Relaxed surfaces of ReO2F3 (Cmce)

Miller indices refer to the conventional cell with roughly a = 11.1 Å, b = 10.0 Å, c = 13.5 Å. A slab's termination, or an adsorbate's site, needn't be the most stable one. Unless it was free, the lattice is the bulk crystal's, which may come from another functional.

A (010) slab (72 F, 48 O and 24 Re atoms), relaxed in r2SCAN+rVV10:
144
Lattice="11.0273 0 0 0 13.3322 0 0 0 30.0688" pbc="T T F"
F 5.514 7.462 7.533
F 0 12.536 7.533
O 4.204 9.767 7.686
O 6.823 9.767 7.686
O 1.309 10.232 7.686
O 9.718 10.232 7.686
Re 5.514 9.055 8.449
Re 0 10.943 8.449
F 2.152 0.924 8.704
F 8.875 0.924 8.704
F 3.362 5.743 8.704
F 7.666 5.743 8.704
O 1.588 7.654 9.221
O 9.44 7.654 9.221
O 3.926 12.344 9.221
O 7.101 12.344 9.221
F 4.221 7.933 9.659
F 6.807 7.933 9.659
F 1.293 12.066 9.659
F 9.734 12.066 9.659
F 0 9.933 9.99
F 5.514 10.065 9.99
Re 2.903 0.004 10.105
Re 8.124 0.004 10.105
Re 2.61 6.663 10.105
Re 8.417 6.663 10.105
F 0 2.899 10.156
F 5.514 3.767 10.156
O 3.934 1.204 10.654
O 7.094 1.204 10.654
O 1.58 5.462 10.654
O 9.447 5.462 10.654
F 1.294 0.916 11.076
F 9.733 0.916 11.076
F 4.22 5.75 11.076
F 6.807 5.75 11.076
F 2.716 7.677 11.634
F 8.311 7.677 11.634
F 2.797 12.321 11.634
F 8.23 12.321 11.634
Re 0 2.351 11.908
Re 5.514 4.315 11.908
F 0 7.63 12.13
F 5.514 12.369 12.13
O 1.309 3.235 12.455
O 9.718 3.235 12.455
O 4.205 3.431 12.455
O 6.823 3.431 12.455
O 1.306 9.886 12.659
O 9.722 9.886 12.659
O 4.208 10.112 12.659
O 6.819 10.112 12.659
F 0 1.058 13.229
F 5.514 5.608 13.229
Re 0 9.063 13.301
Re 5.514 10.935 13.301
F 3.012 0.993 13.544
F 8.015 0.993 13.544
F 2.501 5.673 13.544
F 8.526 5.673 13.544
F 1.287 7.75 14.313
O 3.968 7.767 14.321
O 7.059 7.767 14.321
F 9.74 7.75 14.313
O 1.545 12.232 14.321
F 4.226 12.248 14.313
F 6.801 12.248 14.313
O 9.482 12.232 14.321
Re 2.586 0 15.034
Re 8.441 0 15.034
Re 2.928 6.666 15.034
Re 8.1 6.666 15.034
F 0 9.822 14.979
F 5.514 10.176 14.979
F 5.514 3.156 15.09
F 0 3.51 15.09
O 1.545 1.101 15.747
O 9.482 1.101 15.747
O 3.968 5.566 15.747
O 7.059 5.566 15.747
F 4.226 1.084 15.756
F 6.801 1.084 15.756
F 1.287 5.582 15.756
F 9.74 5.582 15.756
F 2.501 7.659 16.525
F 8.526 7.659 16.525
F 3.012 12.339 16.525
F 8.015 12.339 16.525
Re 5.514 2.397 16.768
Re 0 4.269 16.768
F 5.514 7.724 16.84
F 0 12.274 16.84
O 4.208 3.22 17.41
O 6.819 3.22 17.41
O 1.306 3.446 17.41
O 9.722 3.446 17.41
O 4.205 9.901 17.613
O 6.823 9.901 17.613
O 1.309 10.097 17.613
O 9.718 10.097 17.613
F 5.514 0.963 17.939
F 0 5.703 17.939
Re 5.514 9.017 18.161
Re 0 10.981 18.161
F 2.797 1.011 18.435
F 8.23 1.011 18.435
F 2.716 5.655 18.435
F 8.311 5.655 18.435
F 4.22 7.582 18.993
F 6.807 7.582 18.993
F 1.294 12.416 18.993
F 9.733 12.416 18.993
O 1.58 7.871 19.415
O 9.447 7.871 19.415
O 3.934 12.128 19.415
O 7.094 12.128 19.415
F 5.514 9.565 19.913
F 0 10.433 19.913
Re 2.61 6.67 19.963
Re 8.417 6.67 19.963
Re 2.903 13.329 19.963
Re 8.124 13.329 19.963
F 5.514 3.267 20.079
F 0 3.399 20.079
F 1.293 1.267 20.41
F 9.734 1.267 20.41
F 4.221 5.399 20.41
F 6.807 5.399 20.41
O 3.926 0.988 20.847
O 7.101 0.988 20.847
O 1.588 5.678 20.847
O 9.44 5.678 20.847
F 3.362 7.59 21.365
F 7.666 7.59 21.365
F 2.152 12.409 21.365
F 8.875 12.409 21.365
Re 0 2.389 21.62
Re 5.514 4.277 21.62
O 1.309 3.101 22.383
O 9.718 3.101 22.383
O 4.204 3.566 22.383
O 6.823 3.566 22.383
F 0 0.796 22.536
F 5.514 5.87 22.536

A (101) slab (72 F, 48 O and 24 Re atoms), relaxed in r2SCAN+rVV10:
144
Lattice="9.8097 0 0 0 17.3017 0 0 0 30.5819" pbc="T T F"
O 8.13 4.648 7.84
O 1.679 13.299 7.84
F 9.546 0.213 8.424
F 0.264 8.864 8.424
O 2.372 0.251 8.821
O 7.438 8.902 8.821
F 9.014 6.747 9.249
F 0.796 15.398 9.249
F 0.507 4.58 9.349
F 9.303 13.231 9.349
Re 8.491 4.722 9.474
Re 1.319 13.373 9.474
Re 0.991 0.122 9.761
Re 8.818 8.773 9.761
O 8.16 3.166 10
F 6.932 5.527 10.046
O 1.65 11.817 10
F 2.877 14.178 10.046
O 0.798 1.672 10.368
O 9.011 10.323 10.368
F 0.736 8.168 10.807
F 9.074 16.819 10.807
F 8.055 7.983 11.236
F 1.755 16.634 11.236
F 9.038 5.288 11.411
F 0.772 13.939 11.411
O 4.105 4.588 11.543
O 5.704 13.239 11.543
F 2.817 7.259 11.88
F 6.993 15.91 11.88
O 7.336 1.231 11.996
O 2.474 9.882 11.996
O 2.985 1.647 12.155
O 6.825 10.298 12.155
F 1.442 4.488 12.368
F 8.368 13.139 12.368
F 6.447 4.006 12.623
O 5.527 6.512 12.618
Re 1.717 8.533 12.63
F 3.362 12.657 12.623
O 4.283 15.163 12.618
Re 8.093 17.183 12.63
Re 4.923 4.985 12.946
Re 4.887 13.635 12.946
F 9.745 0.62 12.981
F 0.603 6.789 13.022
F 0.064 9.271 12.981
F 9.206 15.44 13.022
O 9.044 3.326 13.243
O 0.766 11.977 13.243
Re 9.737 4.846 13.352
Re 0.073 13.497 13.352
F 5.002 0.672 13.571
F 4.808 9.322 13.571
F 8.225 5.817 13.737
F 1.585 14.468 13.737
Re 3.303 1.349 13.774
F 4.411 3.143 13.823
Re 6.506 10 13.774
F 5.398 11.794 13.823
F 3.492 5.482 13.99
F 6.318 14.133 13.99
O 7.303 8.559 14.062
O 2.507 17.209 14.062
O 2.288 8.481 14.201
O 7.522 17.132 14.201
F 2.043 2.486 14.503
F 7.767 11.137 14.503
O 0.598 4.847 14.886
F 5.833 5.051 14.85
O 9.211 13.498 14.886
F 3.977 13.702 14.85
F 3.977 1.439 15.732
O 9.211 1.643 15.696
F 5.833 10.09 15.732
O 0.598 10.294 15.696
F 7.767 4.004 16.079
F 2.043 12.655 16.079
O 2.288 6.66 16.381
O 7.522 15.311 16.381
O 7.303 6.583 16.52
O 2.507 15.233 16.52
F 6.318 1.008 16.592
F 3.492 9.659 16.592
F 1.585 0.673 16.845
F 5.398 3.348 16.759
Re 6.506 5.141 16.808
F 8.225 9.324 16.845
F 4.411 11.998 16.759
Re 3.303 13.792 16.808
F 4.808 5.819 17.011
F 5.002 14.47 17.011
Re 0.073 1.644 17.23
Re 9.737 10.295 17.23
O 0.766 3.164 17.339
O 9.044 11.815 17.339
Re 4.887 1.506 17.636
F 0.064 5.87 17.601
F 0.603 8.352 17.56
Re 4.923 10.157 17.636
F 9.745 14.521 17.601
F 9.206 17.003 17.56
F 3.362 2.484 17.959
Re 1.717 6.609 17.952
O 5.527 8.629 17.964
F 6.447 11.135 17.959
Re 8.093 15.259 17.952
O 4.283 17.279 17.964
F 8.368 2.002 18.214
F 1.442 10.653 18.214
O 6.825 4.843 18.427
O 2.985 13.494 18.427
O 2.474 5.259 18.586
O 7.336 13.91 18.586
F 2.817 7.882 18.702
F 6.993 16.533 18.702
O 5.704 1.903 19.039
O 4.105 10.553 19.039
F 0.772 1.202 19.171
F 9.038 9.853 19.171
F 8.055 7.158 19.346
F 1.755 15.809 19.346
F 0.736 6.973 19.775
F 9.074 15.624 19.775
O 9.011 4.818 20.213
O 0.798 13.469 20.213
F 2.877 0.963 20.536
F 6.932 9.614 20.536
O 1.65 3.324 20.582
O 8.16 11.975 20.582
Re 8.818 6.368 20.821
Re 0.991 15.019 20.821
Re 1.319 1.769 21.108
Re 8.491 10.419 21.108
F 9.303 1.91 21.233
F 0.507 10.561 21.233
F 9.014 8.394 21.333
F 0.796 17.045 21.333
O 7.438 6.239 21.761
O 2.372 14.89 21.761
F 0.264 6.277 22.158
F 9.546 14.928 22.158
O 1.679 1.842 22.742
O 8.13 10.493 22.742

A (021) slab (72 F, 48 O and 24 Re atoms), relaxed in r2SCAN+rVV10 with the first 90 atoms held:
144
Lattice="11.0273 0 0 5.5136 14.2058 0 0 0 31.7477" pbc="T T F"
F 3 7.704 11.696
F 8.028 7.704 11.696
O 4.206 4.995 11.764
O 6.822 4.995 11.764
F 5.514 12.08 11.767
O 9.719 5.265 11.863
O 12.335 5.265 11.863
F 11.027 12.379 11.877
Re 5.514 4.012 12.108
F 11.027 7.552 12.197
F 4.219 2.445 12.633
F 6.809 2.445 12.633
O 1.532 2.462 12.657
O 9.496 2.462 12.657
Re 11.027 5.79 12.763
Re 2.574 1.176 12.908
Re 8.453 1.176 12.908
Re 5.514 10.767 13.054
O 7.045 14.096 13.16
F 9.732 14.112 13.184
F 12.322 14.112 13.184
O 15.009 14.096 13.16
F 5.514 9.005 13.62
Re 11.027 12.545 13.709
F 5.514 4.178 13.94
O 6.822 11.293 13.954
O 15.233 11.293 13.954
F 11.027 4.477 14.05
F 8.513 8.853 14.121
F 13.541 8.853 14.121
O 9.719 11.562 14.053
O 12.335 11.562 14.053
O 3.982 6.615 14.185
O 7.045 6.615 14.185
F 9.732 6.643 14.178
F 12.322 6.643 14.178
F 3 1.552 14.659
F 8.028 1.552 14.659
F 11.027 1.343 15.139
Re 2.94 7.432 15.21
Re 8.088 7.432 15.21
F 11.027 13.52 15.281
F 8.028 13.312 15.761
F 14.027 13.312 15.761
O 3.982 8.248 16.235
O 7.045 8.248 16.235
F 9.732 8.22 16.242
F 12.322 8.22 16.242
F 2.514 6.011 16.3
F 8.513 6.011 16.3
O 1.308 3.302 16.367
O 9.719 3.302 16.367
F 11.027 10.387 16.37
O 4.206 3.571 16.466
O 6.822 3.571 16.466
F 5.514 10.686 16.48
Re 11.027 2.318 16.711
F 5.514 5.859 16.8
F 1.295 0.752 17.236
F 9.732 0.752 17.236
O 3.982 0.768 17.26
O 7.045 0.768 17.26
Re 5.514 4.097 17.366
Re 8.453 13.688 17.512
Re 13.601 13.688 17.512
Re 11.027 9.073 17.658
F 6.809 12.418 17.787
O 9.496 12.402 17.763
O 12.559 12.402 17.763
F 15.246 12.418 17.787
F 11.027 7.312 18.223
Re 5.514 10.852 18.312
F 11.027 2.484 18.543
O 9.719 9.599 18.557
O 12.335 9.599 18.557
F 5.514 2.783 18.653
F 3 7.159 18.724
F 8.028 7.159 18.724
O 4.206 9.868 18.656
O 6.822 9.868 18.656
F 4.219 4.95 18.781
F 6.809 4.95 18.781
O 9.496 4.922 18.789
O 12.559 4.922 18.789
F 8.028 14.064 19.262
F 14.027 14.064 19.262
F 11.027 13.856 19.742
Re 2.574 5.738 19.813
Re 8.453 5.738 19.813
F 5.514 11.827 19.884
O 4.202 7.138 7.155
O 6.826 7.138 7.155
F 5.514 9.376 7.728
Re 5.514 7.576 8.099
F 5.514 6.124 9.233
F 7.974 10.496 9.471
F 14.08 10.496 9.471
F 4.231 8.262 9.6
F 6.797 8.262 9.6
O 9.482 8.304 9.561
O 12.573 8.304 9.561
F 5.514 3.032 10.552
Re 8.437 9.115 10.59
Re 13.618 9.115 10.59
F 2.996 0.815 11.158
F 8.032 0.815 11.158
F 4.224 9.907 11.633
F 6.804 9.907 11.633
O 9.48 9.953 11.597
O 12.575 9.953 11.597
F 8.378 11.618 20.383
F 13.677 11.618 20.383
F 4.217 6.56 20.822
F 6.811 6.56 20.822
F 3.019 4.338 20.915
F 8.008 4.338 20.915
O 9.499 6.535 20.853
O 12.556 6.535 20.853
O 4.203 1.587 21.013
O 6.825 1.587 21.013
F 5.514 8.703 21.071
F 11.027 8.885 21.085
Re 5.514 0.596 21.329
F 9.734 13.221 21.801
F 12.321 13.221 21.801
O 7.064 13.29 22.002
O 14.991 13.29 22.002
Re 8.09 11.978 22.164
Re 13.965 11.978 22.164
Re 5.514 7.317 22.283
F 9.725 10.673 22.266
F 12.329 10.673 22.266
O 7.039 10.714 22.494
O 15.016 10.714 22.494
F 5.514 5.533 22.731
Re 11.027 9.158 22.905
F 5.514 0.715 23.16
O 4.206 7.797 23.211
O 6.821 7.797 23.211
O 9.72 8.193 23.306
O 12.335 8.193 23.306
F 8.655 12.295 23.884
F 13.399 12.295 23.884
F 11.027 10.238 24.392
